Relaxed crystal structures

UPd2In (Fm-3m), relaxed in r2SCAN:
{"group": "Fm-3m", "cell": {"a": 6.854}, "sites": [["Pd", "8c", 0.25, 0.25, 0.25], ["U", "4a", 0, 0, 0], ["In", "4b", 0.5, 0.5, 0.5]]}

PaPd2In (P63/mmc), relaxed in r2SCAN:
{"group": "P6_3/mmc", "cell": {"a": 4.605, "c": 8.855}, "sites": [["Pd", "4f", "1/3", "2/3", 0.5888], ["Pa", "2c", "1/3", "2/3", 0.25], ["In", "2a", 0, 0, 0]]}

ThPd2In (P63/mmc), relaxed in r2SCAN:
{"group": "P6_3/mmc", "cell": {"a": 4.667, "c": 9.094}, "sites": [["Pd", "4f", "1/3", "2/3", 0.5858], ["Th", "2c", "1/3", "2/3", 0.25], ["In", "2a", 0, 0, 0]]}

URh2In (I4/mmm), relaxed in r2SCAN:
{"group": "I4/mmm", "cell": {"a": 4.594, "c": 7.037}, "sites": [["U", "2a", 0, 0, 0], ["Rh", "4d", 0, 0.5, 0.25], ["In", "2b", 0, 0, 0.5]]}

PaRh2In (I4/mmm), relaxed in r2SCAN:
{"group": "I4/mmm", "cell": {"a": 4.891, "c": 6.286}, "sites": [["Pa", "2a", 0, 0, 0], ["Rh", "4d", 0, 0.5, 0.25], ["In", "2b", 0, 0, 0.5]]}
